Relaxed structures from a DFT study of the reaction PH3(g) + H* → PH2* + H2(g) (exchange with a surface group; the two bonds swap partners) at a surface Si atom at a step's edge on H-covered Si(001)-2×1 with unrebonded SB steps

They can include metastable forms and reference structures, such as a clean host or a free molecule. Learned potentials proposed many of the starting structures, and made any amorphous part.

A slab (H103PSi204), relaxed in r2SCAN+rVV10 with the first 128 atoms held:
308
Lattice="15.3748 0 0 0 30.7495 0 0 0 25" pbc="T T F"
H 1.922 0.789 6
H 5.766 0.789 6
H 9.609 0.789 6
H 13.453 0.789 6
H 1.922 3.055 6
H 5.766 3.055 6
H 9.609 3.055 6
H 13.453 3.055 6
H 1.922 4.633 6
H 5.766 4.633 6
H 9.609 4.633 6
H 13.453 4.633 6
H 1.922 6.899 6
H 5.766 6.899 6
H 9.609 6.899 6
H 13.453 6.899 6
H 1.922 8.476 6
H 5.766 8.476 6
H 9.609 8.476 6
H 13.453 8.476 6
H 1.922 10.742 6
H 5.766 10.742 6
H 9.609 10.742 6
H 13.453 10.742 6
H 1.922 12.32 6
H 5.766 12.32 6
H 9.609 12.32 6
H 13.453 12.32 6
H 1.922 14.586 6
H 5.766 14.586 6
H 9.609 14.586 6
H 13.453 14.586 6
H 1.922 16.164 6
H 5.766 16.164 6
H 9.609 16.164 6
H 13.453 16.164 6
H 1.922 18.43 6
H 5.766 18.43 6
H 9.609 18.43 6
H 13.453 18.43 6
H 1.922 20.007 6
H 5.766 20.007 6
H 9.609 20.007 6
H 13.453 20.007 6
H 1.922 22.273 6
H 5.766 22.273 6
H 9.609 22.273 6
H 13.453 22.273 6
H 1.922 23.851 6
H 5.766 23.851 6
H 9.609 23.851 6
H 13.453 23.851 6
H 1.922 26.117 6
H 5.766 26.117 6
H 9.609 26.117 6
H 13.453 26.117 6
H 1.922 27.695 6
H 5.766 27.695 6
H 9.609 27.695 6
H 13.453 27.695 6
H 1.922 29.961 6
H 5.766 29.961 6
H 9.609 29.961 6
H 13.453 29.961 6
Si 1.922 1.922 6.968
Si 5.766 1.922 6.968
Si 9.609 1.922 6.968
Si 13.453 1.922 6.968
Si 1.922 5.766 6.968
Si 5.766 5.766 6.968
Si 9.609 5.766 6.968
Si 13.453 5.766 6.968
Si 1.922 9.609 6.968
Si 5.766 9.609 6.968
Si 9.609 9.609 6.968
Si 13.453 9.609 6.968
Si 1.922 13.453 6.968
Si 5.766 13.453 6.968
Si 9.609 13.453 6.968
Si 13.453 13.453 6.968
Si 1.922 17.297 6.968
Si 5.766 17.297 6.968
Si 9.609 17.297 6.968
Si 13.453 17.297 6.968
Si 1.922 21.14 6.968
Si 5.766 21.14 6.968
Si 9.609 21.14 6.968
Si 13.453 21.14 6.968
Si 1.922 24.984 6.968
Si 5.766 24.984 6.968
Si 9.609 24.984 6.968
Si 13.453 24.984 6.968
Si 1.922 28.828 6.968
Si 5.766 28.828 6.968
Si 9.609 28.828 6.968
Si 13.453 28.828 6.968
Si 0 1.922 8.327
Si 3.844 1.922 8.327
Si 7.687 1.922 8.327
Si 11.531 1.922 8.327
Si 0 5.766 8.327
Si 3.844 5.766 8.327
Si 7.687 5.766 8.327
Si 11.531 5.766 8.327
Si 0 9.609 8.327
Si 3.844 9.609 8.327
Si 7.687 9.609 8.327
Si 11.531 9.609 8.327
Si 0 13.453 8.327
Si 3.844 13.453 8.327
Si 7.687 13.453 8.327
Si 11.531 13.453 8.327
Si 0 17.297 8.327
Si 3.844 17.297 8.327
Si 7.687 17.297 8.327
Si 11.531 17.297 8.327
Si 0 21.14 8.327
Si 3.844 21.14 8.327
Si 7.687 21.14 8.327
Si 11.531 21.14 8.327
Si 0 24.984 8.327
Si 3.844 24.984 8.327
Si 7.687 24.984 8.327
Si 11.531 24.984 8.327
Si 0 28.828 8.327
Si 3.844 28.828 8.327
Si 7.687 28.828 8.327
Si 11.531 28.828 8.327
Si 0 0.002 9.624
Si 3.844 0.002 9.624
Si 7.687 0.002 9.624
Si 11.531 0.002 9.624
Si 0 7.686 9.624
Si 3.844 7.686 9.625
Si 7.688 7.686 9.625
Si 11.531 7.686 9.625
Si 0.001 3.844 9.745
Si 3.843 3.844 9.745
Si 7.688 3.844 9.745
Si 11.53 3.844 9.745
Si 3.861 11.513 9.714
Si 7.67 11.514 9.714
Si 11.548 11.514 9.714
Si 15.358 11.513 9.714
Si 3.862 15.373 9.684
Si 7.669 15.371 9.687
Si 11.55 15.371 9.687
Si 15.356 15.373 9.684
Si 3.878 19.218 9.682
Si 7.654 19.218 9.683
Si 11.565 19.218 9.683
Si 15.34 19.218 9.682
Si 3.864 23.065 9.687
Si 7.667 23.065 9.687
Si 11.551 23.065 9.687
Si 15.355 23.065 9.687
Si 3.861 26.923 9.714
Si 7.67 26.923 9.715
Si 11.548 26.923 9.715
Si 15.358 26.923 9.715
Si 1.922 0.021 10.932
Si 5.766 0.006 10.932
Si 9.609 0.02 10.932
Si 13.453 0.006 10.932
Si 1.922 7.667 10.932
Si 5.766 7.682 10.933
Si 9.609 7.667 10.934
Si 13.453 7.682 10.933
Si 1.922 15.328 10.994
Si 9.609 15.324 10.999
Si 1.922 19.218 10.953
Si 9.609 19.214 10.955
Si 1.922 23.109 10.994
Si 9.609 23.107 10.995
Si 1.922 11.444 11.052
Si 9.609 11.443 11.053
Si 5.765 11.52 11.139
Si 13.453 11.52 11.139
Si 5.764 15.391 11.095
Si 13.455 15.391 11.095
Si 5.766 19.218 11.125
Si 13.452 19.218 11.126
Si 5.766 23.051 11.1
Si 13.453 23.051 11.1
Si 5.766 26.918 11.14
Si 13.453 26.918 11.14
Si 1.922 26.993 11.052
Si 9.609 26.993 11.053
Si 1.922 3.844 11.154
Si 5.766 3.844 11.151
Si 9.609 3.843 11.154
Si 13.453 3.844 11.151
Si 1.922 13.383 12.334
Si 9.609 13.377 12.342
Si 1.922 17.287 12.268
Si 9.609 17.282 12.272
Si 1.922 21.15 12.268
Si 9.609 21.147 12.268
Si 1.922 25.054 12.334
Si 9.609 25.053 12.335
Si 1.922 1.831 12.416
Si 5.766 1.826 12.411
Si 9.609 1.831 12.416
Si 13.453 1.825 12.411
Si 1.922 5.857 12.416
Si 5.765 5.862 12.412
Si 9.609 5.856 12.417
Si 13.453 5.862 12.412
Si 1.922 9.488 12.399
Si 5.765 9.505 12.407
Si 9.609 9.489 12.401
Si 13.454 9.505 12.407
Si 1.922 28.949 12.399
Si 5.766 28.934 12.407
Si 9.609 28.949 12.399
Si 13.453 28.935 12.407
Si 5.763 13.488 12.487
Si 13.456 13.488 12.487
Si 5.768 17.294 12.523
Si 13.451 17.294 12.523
Si 5.766 21.142 12.522
Si 13.452 21.142 12.522
Si 5.766 24.955 12.496
Si 13.453 24.955 12.496
Si -0.001 1.21 13.629
Si 3.845 1.21 13.628
Si 7.687 1.21 13.629
Si 11.532 1.21 13.629
Si 0 6.478 13.629
Si 3.844 6.478 13.629
Si 7.686 6.477 13.629
Si 11.532 6.477 13.629
Si 0.001 8.889 13.624
Si 3.843 8.889 13.624
Si 7.687 8.888 13.623
Si 11.532 8.888 13.623
Si 0 29.548 13.624
Si 3.843 29.548 13.623
Si 7.688 29.548 13.624
Si 11.531 29.548 13.624
Si 0.07 13.482 13.765
Si 3.774 13.482 13.765
Si 7.748 13.478 13.766
Si 11.471 13.478 13.765
Si 0.11 17.298 13.76
Si 3.734 17.298 13.76
Si 7.799 17.286 13.766
Si 11.42 17.286 13.766
Si 0.111 21.139 13.761
Si 3.733 21.139 13.761
Si 7.799 21.134 13.761
Si 11.42 21.134 13.761
Si 0.071 24.956 13.768
Si 3.773 24.956 13.768
Si 7.758 24.954 13.769
Si 11.46 24.954 13.769
H 7.724 12.243 14.611
H 11.495 12.244 14.612
H 0.081 12.264 14.636
H 3.762 12.264 14.636
H 0.087 26.173 14.64
H 3.756 26.173 14.64
H 7.775 26.17 14.642
H 11.443 26.17 14.642
H 3.847 1.738 15.025
H 7.684 1.738 15.025
H 11.534 1.738 15.025
H 15.372 1.739 15.025
H 15.372 5.95 15.026
H 3.847 5.95 15.026
H 7.684 5.951 15.027
H 11.534 5.951 15.027
H 0.008 9.42 15.019
H 3.836 9.419 15.019
H 7.693 9.417 15.02
H 11.527 9.418 15.019
Si 0.716 15.388 14.995
Si 3.128 15.388 14.995
Si 8.403 15.374 15.007
Si 10.814 15.374 15.007
Si 0.718 19.218 14.979
Si 3.125 19.218 14.979
Si 8.405 19.212 14.978
Si 10.813 19.212 14.979
Si 0.716 23.049 14.996
Si 3.127 23.049 14.996
Si 8.404 23.045 14.996
Si 10.815 23.045 14.996
H 0.008 29.018 15.019
H 3.836 29.019 15.019
H 7.695 29.018 15.019
H 11.523 29.018 15.019
H 9.661 10.933 16.369
H 0.18 15.405 16.387
H 3.664 15.405 16.387
H 7.86 15.401 16.396
H 11.359 15.401 16.395
H 0.182 19.218 16.372
H 3.662 19.218 16.372
H 7.87 19.216 16.372
H 11.348 19.216 16.372
H 0.18 23.031 16.389
H 3.663 23.031 16.389
H 7.868 23.029 16.389
H 11.351 23.028 16.389
P 9.644 12.196 17.016
H 10.74 11.88 17.859
H 8.678 11.794 17.974

A slab (H103PSi204), relaxed in r2SCAN+rVV10 with the first 128 atoms held:
308
Lattice="15.3748 0 0 0 30.7495 0 0 0 25" pbc="T T F"
H 1.922 0.789 6
H 5.766 0.789 6
H 9.609 0.789 6
H 13.453 0.789 6
H 1.922 3.055 6
H 5.766 3.055 6
H 9.609 3.055 6
H 13.453 3.055 6
H 1.922 4.633 6
H 5.766 4.633 6
H 9.609 4.633 6
H 13.453 4.633 6
H 1.922 6.899 6
H 5.766 6.899 6
H 9.609 6.899 6
H 13.453 6.899 6
H 1.922 8.476 6
H 5.766 8.476 6
H 9.609 8.476 6
H 13.453 8.476 6
H 1.922 10.742 6
H 5.766 10.742 6
H 9.609 10.742 6
H 13.453 10.742 6
H 1.922 12.32 6
H 5.766 12.32 6
H 9.609 12.32 6
H 13.453 12.32 6
H 1.922 14.586 6
H 5.766 14.586 6
H 9.609 14.586 6
H 13.453 14.586 6
H 1.922 16.164 6
H 5.766 16.164 6
H 9.609 16.164 6
H 13.453 16.164 6
H 1.922 18.43 6
H 5.766 18.43 6
H 9.609 18.43 6
H 13.453 18.43 6
H 1.922 20.007 6
H 5.766 20.007 6
H 9.609 20.007 6
H 13.453 20.007 6
H 1.922 22.273 6
H 5.766 22.273 6
H 9.609 22.273 6
H 13.453 22.273 6
H 1.922 23.851 6
H 5.766 23.851 6
H 9.609 23.851 6
H 13.453 23.851 6
H 1.922 26.117 6
H 5.766 26.117 6
H 9.609 26.117 6
H 13.453 26.117 6
H 1.922 27.695 6
H 5.766 27.695 6
H 9.609 27.695 6
H 13.453 27.695 6
H 1.922 29.961 6
H 5.766 29.961 6
H 9.609 29.961 6
H 13.453 29.961 6
Si 1.922 1.922 6.968
Si 5.766 1.922 6.968
Si 9.609 1.922 6.968
Si 13.453 1.922 6.968
Si 1.922 5.766 6.968
Si 5.766 5.766 6.968
Si 9.609 5.766 6.968
Si 13.453 5.766 6.968
Si 1.922 9.609 6.968
Si 5.766 9.609 6.968
Si 9.609 9.609 6.968
Si 13.453 9.609 6.968
Si 1.922 13.453 6.968
Si 5.766 13.453 6.968
Si 9.609 13.453 6.968
Si 13.453 13.453 6.968
Si 1.922 17.297 6.968
Si 5.766 17.297 6.968
Si 9.609 17.297 6.968
Si 13.453 17.297 6.968
Si 1.922 21.14 6.968
Si 5.766 21.14 6.968
Si 9.609 21.14 6.968
Si 13.453 21.14 6.968
Si 1.922 24.984 6.968
Si 5.766 24.984 6.968
Si 9.609 24.984 6.968
Si 13.453 24.984 6.968
Si 1.922 28.828 6.968
Si 5.766 28.828 6.968
Si 9.609 28.828 6.968
Si 13.453 28.828 6.968
Si 0 1.922 8.327
Si 3.844 1.922 8.327
Si 7.687 1.922 8.327
Si 11.531 1.922 8.327
Si 0 5.766 8.327
Si 3.844 5.766 8.327
Si 7.687 5.766 8.327
Si 11.531 5.766 8.327
Si 0 9.609 8.327
Si 3.844 9.609 8.327
Si 7.687 9.609 8.327
Si 11.531 9.609 8.327
Si 0 13.453 8.327
Si 3.844 13.453 8.327
Si 7.687 13.453 8.327
Si 11.531 13.453 8.327
Si 0 17.297 8.327
Si 3.844 17.297 8.327
Si 7.687 17.297 8.327
Si 11.531 17.297 8.327
Si 0 21.14 8.327
Si 3.844 21.14 8.327
Si 7.687 21.14 8.327
Si 11.531 21.14 8.327
Si 0 24.984 8.327
Si 3.844 24.984 8.327
Si 7.687 24.984 8.327
Si 11.531 24.984 8.327
Si 0 28.828 8.327
Si 3.844 28.828 8.327
Si 7.687 28.828 8.327
Si 11.531 28.828 8.327
Si 0 0.002 9.624
Si 3.844 0.002 9.624
Si 7.687 0.002 9.624
Si 11.531 0.002 9.624
Si 0 7.686 9.624
Si 3.843 7.686 9.624
Si 7.688 7.686 9.625
Si 11.53 7.686 9.625
Si 0 3.844 9.745
Si 3.843 3.844 9.745
Si 7.688 3.844 9.746
Si 11.53 3.844 9.746
Si 3.86 11.513 9.714
Si 7.671 11.513 9.715
Si 11.548 11.513 9.715
Si 15.358 11.513 9.714
Si 3.863 15.372 9.686
Si 7.668 15.371 9.686
Si 11.551 15.371 9.686
Si 15.356 15.372 9.685
Si 3.878 19.218 9.682
Si 7.653 19.218 9.682
Si 11.565 19.218 9.682
Si 15.341 19.218 9.682
Si 3.864 23.065 9.686
Si 7.667 23.065 9.687
Si 11.551 23.065 9.687
Si 15.355 23.065 9.686
Si 3.861 26.923 9.714
Si 7.67 26.923 9.714
Si 11.548 26.923 9.714
Si 15.358 26.923 9.714
Si 1.922 0.021 10.932
Si 5.766 0.007 10.932
Si 9.609 0.021 10.932
Si 13.453 0.007 10.932
Si 1.921 7.666 10.931
Si 5.765 7.681 10.932
Si 9.609 7.669 10.935
Si 13.453 7.681 10.932
Si 1.922 15.327 10.995
Si 9.61 15.326 10.996
Si 1.922 19.218 10.953
Si 9.609 19.217 10.953
Si 1.922 23.109 10.994
Si 9.609 23.109 10.995
Si 1.922 11.443 11.052
Si 9.609 11.441 11.054
Si 5.765 11.517 11.139
Si 13.453 11.517 11.14
Si 5.765 15.387 11.097
Si 13.454 15.388 11.097
Si 5.766 19.218 11.125
Si 13.453 19.218 11.125
Si 5.766 23.051 11.1
Si 13.453 23.051 11.1
Si 5.766 26.919 11.14
Si 13.453 26.919 11.14
Si 1.922 26.994 11.052
Si 9.609 26.994 11.052
Si 1.922 3.844 11.153
Si 5.766 3.844 11.151
Si 9.609 3.845 11.154
Si 13.453 3.844 11.151
Si 1.922 13.382 12.334
Si 9.611 13.38 12.336
Si 1.922 17.287 12.268
Si 9.61 17.285 12.268
Si 9.609 21.149 12.268
Si 1.922 21.15 12.268
Si 1.922 25.055 12.334
Si 9.609 25.054 12.334
Si 1.922 1.831 12.416
Si 5.766 1.826 12.411
Si 9.609 1.832 12.416
Si 13.453 1.826 12.411
Si 1.921 5.856 12.416
Si 5.766 5.862 12.411
Si 9.609 5.858 12.418
Si 13.452 5.863 12.411
Si 1.921 9.487 12.398
Si 5.766 9.502 12.407
Si 9.609 9.489 12.406
Si 13.451 9.502 12.408
Si 1.922 28.949 12.399
Si 5.766 28.935 12.408
Si 9.609 28.95 12.399
Si 13.453 28.935 12.407
Si 5.763 13.483 12.491
Si 13.455 13.484 12.491
Si 5.766 17.294 12.521
Si 13.453 17.294 12.522
Si 5.766 21.142 12.522
Si 13.453 21.142 12.522
Si 5.766 24.956 12.496
Si 13.453 24.956 12.496
Si -0.001 1.21 13.628
Si 3.845 1.21 13.628
Si 7.687 1.21 13.628
Si 11.532 1.21 13.628
Si -0.001 6.477 13.628
Si 3.844 6.477 13.628
Si 7.686 6.479 13.63
Si 11.532 6.48 13.63
Si -0.001 8.889 13.623
Si 3.842 8.889 13.622
Si 7.686 8.891 13.628
Si 11.531 8.892 13.631
Si 0 29.548 13.624
Si 3.843 29.548 13.624
Si 7.688 29.548 13.624
Si 11.531 29.548 13.624
Si 0.071 13.481 13.767
Si 3.773 13.48 13.768
Si 7.754 13.479 13.764
Si 11.466 13.477 13.766
Si 0.111 17.298 13.761
Si 3.733 17.298 13.761
Si 7.798 17.295 13.761
Si 11.42 17.295 13.762
Si 0.111 21.139 13.761
Si 3.733 21.139 13.761
Si 7.798 21.137 13.761
Si 11.42 21.137 13.761
Si 0.071 24.957 13.769
Si 3.773 24.957 13.769
Si 7.758 24.955 13.769
Si 11.46 24.955 13.769
H 0.085 12.264 14.639
H 3.76 12.263 14.64
H 7.758 12.255 14.626
H 11.464 12.257 14.631
H 0.088 26.174 14.64
H 3.756 26.174 14.64
H 7.775 26.172 14.641
H 11.443 26.172 14.641
H 3.847 1.738 15.025
H 7.684 1.738 15.025
H 11.534 1.738 15.025
H 15.372 1.738 15.025
H 3.847 5.95 15.025
H 7.682 5.948 15.026
H 11.536 5.947 15.025
H 15.372 5.949 15.025
H 0.008 9.419 15.018
H 3.833 9.418 15.018
H 7.685 9.421 15.022
H 11.529 9.422 15.025
Si 0.716 15.387 14.995
Si 3.128 15.387 14.995
Si 8.402 15.383 14.996
Si 10.815 15.382 14.996
Si 0.718 19.218 14.979
Si 3.126 19.218 14.979
Si 8.405 19.216 14.979
Si 10.813 19.216 14.98
Si 0.716 23.049 14.996
Si 3.128 23.049 14.996
Si 8.404 23.048 14.996
Si 10.815 23.048 14.996
H 0.008 29.018 15.019
H 3.836 29.019 15.019
H 7.696 29.018 15.019
H 11.523 29.018 15.019
H 0.18 15.406 16.388
H 3.664 15.406 16.388
H 7.865 15.404 16.389
H 11.35 15.401 16.39
H 0.182 19.218 16.372
H 3.662 19.218 16.372
H 7.869 19.216 16.373
H 11.349 19.217 16.373
H 0.18 23.031 16.389
H 3.664 23.031 16.389
H 7.868 23.029 16.389
H 11.351 23.03 16.389
H 9.577 13.013 16.741
P 9.433 11.632 17.044
H 8.079 11.79 17.436
H 9.918 11.804 18.369

A slab (H101PSi204), relaxed in r2SCAN+rVV10 with the first 128 atoms held:
306
Lattice="15.3748 0 0 0 30.7495 0 0 0 25" pbc="T T F"
H 1.922 0.789 6
H 5.766 0.789 6
H 9.609 0.789 6
H 13.453 0.789 6
H 1.922 3.055 6
H 5.766 3.055 6
H 9.609 3.055 6
H 13.453 3.055 6
H 1.922 4.633 6
H 5.766 4.633 6
H 9.609 4.633 6
H 13.453 4.633 6
H 1.922 6.899 6
H 5.766 6.899 6
H 9.609 6.899 6
H 13.453 6.899 6
H 1.922 8.476 6
H 5.766 8.476 6
H 9.609 8.476 6
H 13.453 8.476 6
H 1.922 10.742 6
H 5.766 10.742 6
H 9.609 10.742 6
H 13.453 10.742 6
H 1.922 12.32 6
H 5.766 12.32 6
H 9.609 12.32 6
H 13.453 12.32 6
H 1.922 14.586 6
H 5.766 14.586 6
H 9.609 14.586 6
H 13.453 14.586 6
H 1.922 16.164 6
H 5.766 16.164 6
H 9.609 16.164 6
H 13.453 16.164 6
H 1.922 18.43 6
H 5.766 18.43 6
H 9.609 18.43 6
H 13.453 18.43 6
H 1.922 20.007 6
H 5.766 20.007 6
H 9.609 20.007 6
H 13.453 20.007 6
H 1.922 22.273 6
H 5.766 22.273 6
H 9.609 22.273 6
H 13.453 22.273 6
H 1.922 23.851 6
H 5.766 23.851 6
H 9.609 23.851 6
H 13.453 23.851 6
H 1.922 26.117 6
H 5.766 26.117 6
H 9.609 26.117 6
H 13.453 26.117 6
H 1.922 27.695 6
H 5.766 27.695 6
H 9.609 27.695 6
H 13.453 27.695 6
H 1.922 29.961 6
H 5.766 29.961 6
H 9.609 29.961 6
H 13.453 29.961 6
Si 1.922 1.922 6.968
Si 5.766 1.922 6.968
Si 9.609 1.922 6.968
Si 13.453 1.922 6.968
Si 1.922 5.766 6.968
Si 5.766 5.766 6.968
Si 9.609 5.766 6.968
Si 13.453 5.766 6.968
Si 1.922 9.609 6.968
Si 5.766 9.609 6.968
Si 9.609 9.609 6.968
Si 13.453 9.609 6.968
Si 1.922 13.453 6.968
Si 5.766 13.453 6.968
Si 9.609 13.453 6.968
Si 13.453 13.453 6.968
Si 1.922 17.297 6.968
Si 5.766 17.297 6.968
Si 9.609 17.297 6.968
Si 13.453 17.297 6.968
Si 1.922 21.14 6.968
Si 5.766 21.14 6.968
Si 9.609 21.14 6.968
Si 13.453 21.14 6.968
Si 1.922 24.984 6.968
Si 5.766 24.984 6.968
Si 9.609 24.984 6.968
Si 13.453 24.984 6.968
Si 1.922 28.828 6.968
Si 5.766 28.828 6.968
Si 9.609 28.828 6.968
Si 13.453 28.828 6.968
Si 0 1.922 8.327
Si 3.844 1.922 8.327
Si 7.687 1.922 8.327
Si 11.531 1.922 8.327
Si 0 5.766 8.327
Si 3.844 5.766 8.327
Si 7.687 5.766 8.327
Si 11.531 5.766 8.327
Si 0 9.609 8.327
Si 3.844 9.609 8.327
Si 7.687 9.609 8.327
Si 11.531 9.609 8.327
Si 0 13.453 8.327
Si 3.844 13.453 8.327
Si 7.687 13.453 8.327
Si 11.531 13.453 8.327
Si 0 17.297 8.327
Si 3.844 17.297 8.327
Si 7.687 17.297 8.327
Si 11.531 17.297 8.327
Si 0 21.14 8.327
Si 3.844 21.14 8.327
Si 7.687 21.14 8.327
Si 11.531 21.14 8.327
Si 0 24.984 8.327
Si 3.844 24.984 8.327
Si 7.687 24.984 8.327
Si 11.531 24.984 8.327
Si 0 28.828 8.327
Si 3.844 28.828 8.327
Si 7.687 28.828 8.327
Si 11.531 28.828 8.327
Si 0 0.002 9.624
Si 3.843 0.001 9.624
Si 7.688 0.001 9.624
Si 11.532 0.001 9.624
Si 0.001 7.686 9.625
Si 3.844 7.686 9.624
Si 7.689 7.684 9.624
Si 11.534 7.685 9.623
Si 0.001 3.843 9.744
Si 3.838 3.84 9.739
Si 7.689 3.841 9.742
Si 11.537 3.84 9.738
Si 3.869 11.513 9.725
Si 7.671 11.513 9.721
Si 11.54 11.513 9.724
Si 15.357 11.513 9.718
Si 3.859 15.374 9.684
Si 7.668 15.372 9.689
Si 11.543 15.37 9.693
Si 15.351 15.372 9.688
Si 3.877 19.221 9.68
Si 7.653 19.22 9.681
Si 11.569 19.221 9.679
Si 15.342 19.22 9.681
Si 3.864 23.066 9.686
Si 7.667 23.066 9.686
Si 11.553 23.066 9.685
Si 15.356 23.066 9.686
Si 3.861 26.924 9.714
Si 7.67 26.924 9.714
Si 11.549 26.924 9.713
Si 15.359 26.924 9.713
Si 1.922 0.02 10.932
Si 5.765 0.002 10.932
Si 9.61 0.015 10.931
Si 13.453 0.006 10.932
Si 1.923 7.666 10.933
Si 5.766 7.673 10.931
Si 9.613 7.655 10.929
Si 13.454 7.68 10.933
Si 9.613 19.227 10.945
Si 1.919 15.329 10.995
Si 9.601 15.318 11.013
Si 1.922 19.22 10.953
Si 1.923 23.111 10.994
Si 9.611 23.114 10.99
Si 9.61 26.995 11.049
Si 5.758 3.827 11.136
Si 9.618 3.825 11.138
Si 13.455 3.841 11.15
Si 1.924 11.443 11.056
Si 9.6 11.434 11.074
Si 13.449 11.518 11.146
Si 5.76 15.399 11.093
Si 13.448 15.387 11.102
Si 5.763 19.228 11.121
Si 13.455 19.224 11.122
Si 5.765 23.057 11.098
Si 13.455 23.055 11.098
Si 5.765 26.92 11.138
Si 13.454 26.921 11.138
Si 1.922 26.994 11.051
Si 1.921 3.841 11.152
Si 5.777 11.516 11.163
Si 1.918 13.384 12.337
Si 1.922 17.289 12.268
Si 9.614 17.299 12.259
Si 1.923 21.152 12.268
Si 9.611 21.158 12.264
Si 1.923 25.056 12.333
Si 9.611 25.058 12.33
Si 1.922 1.83 12.416
Si 5.764 1.82 12.409
Si 9.611 1.824 12.414
Si 13.454 1.824 12.411
Si 5.753 5.836 12.389
Si 9.626 5.828 12.393
Si 1.922 5.854 12.415
Si 13.456 5.859 12.409
Si 1.926 9.485 12.403
Si 5.777 9.482 12.424
Si 9.606 9.463 12.411
Si 13.452 9.499 12.412
Si 9.587 13.369 12.372
Si 1.922 28.949 12.399
Si 5.766 28.933 12.408
Si 9.61 28.947 12.4
Si 13.454 28.934 12.407
Si 5.761 13.507 12.498
Si 13.443 13.484 12.502
Si 5.763 17.309 12.517
Si 13.455 17.302 12.518
Si 13.455 21.148 12.52
Si 5.765 21.152 12.521
Si 5.766 24.961 12.495
Si 13.455 24.959 12.494
Si 0 1.21 13.629
Si 3.844 1.208 13.628
Si 7.687 1.21 13.626
Si 11.533 1.208 13.628
Si 7.69 6.392 13.588
Si 0.001 6.474 13.628
Si 3.848 6.465 13.626
Si 11.533 6.462 13.626
Si 7.696 8.782 13.616
Si 0.002 8.886 13.626
Si 3.847 8.877 13.629
Si 11.532 8.874 13.628
Si 0.001 29.548 13.624
Si 3.843 29.547 13.624
Si 7.688 29.548 13.623
Si 11.532 29.546 13.624
Si 7.801 17.37 13.741
Si 0.066 13.485 13.771
Si 3.769 13.489 13.771
Si 11.453 13.493 13.787
Si 7.731 13.57 13.804
Si 0.111 17.303 13.76
Si 3.733 17.303 13.762
Si 11.424 17.319 13.754
Si 0.112 21.144 13.76
Si 3.733 21.144 13.761
Si 7.8 21.176 13.757
Si 11.422 21.154 13.758
Si 0.072 24.96 13.768
Si 3.774 24.961 13.768
Si 7.76 24.98 13.765
Si 11.463 24.968 13.764
H 0.083 12.268 14.644
H 3.762 12.269 14.639
H 0.089 26.178 14.638
H 3.755 26.179 14.638
H 7.778 26.209 14.619
H 11.445 26.189 14.63
H 6.689 11.164 14.744
H 11.454 12.289 14.677
H 3.849 1.738 15.025
H 7.685 1.74 15.022
H 11.533 1.738 15.025
H 15.372 1.738 15.025
H 3.854 5.93 15.02
H 7.687 5.87 14.987
H 11.531 5.927 15.02
H 15.373 5.944 15.024
H 0.009 9.414 15.022
H 3.84 9.404 15.026
H 11.521 9.401 15.025
Si 0.713 15.393 14.997
Si 3.125 15.394 15
Si 10.815 15.42 14.994
Si 8.408 15.487 14.977
Si 0.718 19.223 14.979
Si 3.125 19.224 14.979
Si 10.815 19.238 14.976
Si 8.409 19.268 14.976
Si 0.717 23.053 14.996
Si 3.128 23.054 14.996
Si 8.406 23.08 14.996
Si 10.817 23.064 14.995
H 0.008 29.018 15.019
H 3.835 29.017 15.019
H 7.695 29.02 15.019
H 11.525 29.017 15.019
H 7.718 9.168 15.052
H 8.682 11.389 15.296
P 7.46 12.084 15.501
H 0.176 15.413 16.389
H 3.661 15.411 16.393
H 11.347 15.442 16.389
H 7.863 15.474 16.366
H 0.18 19.222 16.371
H 3.662 19.223 16.372
H 7.866 19.245 16.366
H 11.354 19.233 16.369
H 0.18 23.034 16.388
H 3.664 23.034 16.389
H 7.868 23.049 16.387
H 11.355 23.043 16.387
